Relaxed structures: GaP/AlP on GaAs0.3125P0.6875(001)

Each layer is strained to the substrate's lattice, and an alloy is one quasirandom cell.

A superlattice of the two layers (Al6Ga6P12), relaxed in r2SCAN:
24
Lattice="3.8912 0 0 0 3.8912 0 0 0 32.4038" pbc="T T T"
Ga 0 0 0.662
P 1.946 0 2.008
Ga 1.946 1.946 3.353
P 0 1.946 4.699
Ga 0 0 6.044
P 1.946 0 7.389
Ga 1.946 1.946 8.734
P 0 1.946 10.079
Ga 0 0 11.424
P 1.946 0 12.769
Ga 1.946 1.946 14.115
P 0 1.946 15.468
Al 0 0 16.816
P 1.946 0 18.169
Al 1.946 1.946 19.524
P 0 1.946 20.879
Al 0 0 22.234
P 1.946 0 23.589
Al 1.946 1.946 24.944
P 0 1.946 26.3
Al 0 0 27.655
P 1.946 0 29.01
Al 1.946 1.946 30.365
P 0 1.946 31.713
